Relaxed point defects in Pt11Ge6 (Imm2)

Each is one defect in a periodic cell, named by the atoms that it adds and removes. Nearby atoms may have rearranged, and its site needn't be the most stable one. Unless it was free, the lattice is the bulk crystal's, which may come from another functional.

One Pt vacancy (Ge24Pt43), relaxed in r2SCAN:
67
Lattice="7.2364 0 -6.5864 0 0 13.1728 0 -11.5128 0" pbc="T T T"
Pt 5.451 0 -4.791
Pt 5.396 -7.259 -4.239
Pt 5.396 -4.254 -4.239
Ge 5.416 -9.56 -3.326
Ge 5.416 -1.953 -3.326
Pt 3.635 0 -2.573
Pt 3.644 -7.886 -1.856
Pt 3.644 -3.627 -1.856
Pt 5.543 -5.756 -1.554
Pt 1.823 -5.756 -1.532
Pt 1.783 -9.973 -0.934
Pt 5.458 -9.97 -0.917
Pt 1.783 -1.54 -0.934
Pt 5.458 -1.543 -0.917
Ge 1.837 -7.673 -0.023
Ge 5.496 -7.682 -0.032
Ge 1.837 -3.84 -0.023
Ge 5.496 -3.831 -0.032
Ge 3.606 0 -0.022
Pt 0 -9.281 1.345
Pt 3.603 -9.252 1.3
Pt 3.603 -2.261 1.3
Pt 0 -2.231 1.345
Pt 1.786 0 1.796
Pt 5.395 0 1.777
Pt 1.84 -7.259 2.348
Pt 1.84 -4.254 2.348
Pt 5.406 -7.309 2.387
Pt 5.406 -4.204 2.387
Ge 0 -5.756 3.031
Ge 3.615 -5.756 3.2
Ge 1.82 -9.56 3.261
Ge 5.389 -9.582 3.27
Ge 1.82 -1.953 3.261
Ge 5.389 -1.931 3.27
Pt 3.601 0 4.014
Pt 0 -8.052 4.518
Pt 0 -3.461 4.518
Pt 3.592 -7.886 4.73
Pt 3.592 -3.627 4.73
Pt 1.693 -5.756 5.033
Pt 5.413 -5.756 5.055
Pt 1.778 -9.97 5.669
Pt 5.453 -9.973 5.652
Pt 1.778 -1.543 5.669
Pt 5.453 -1.54 5.652
Ge 0 0 6.516
Ge 1.741 -7.682 6.555
Ge 5.399 -7.673 6.564
Ge 1.741 -3.831 6.555
Ge 5.399 -3.84 6.564
Ge 3.63 0 6.565
Pt 0 -5.756 7.333
Pt 3.634 -9.252 7.887
Pt 3.634 -2.261 7.887
Pt 0 -9.361 8.021
Pt 0 -2.152 8.021
Pt 1.841 0 8.364
Pt 1.831 -7.309 8.973
Pt 1.831 -4.204 8.973
Ge 3.621 -5.756 9.786
Ge 1.847 -9.582 9.856
Ge 0 -5.756 9.887
Ge 1.847 -1.931 9.856
Pt 0 -7.915 11.346
Pt 0 -3.598 11.346
Ge 0 0 13.081
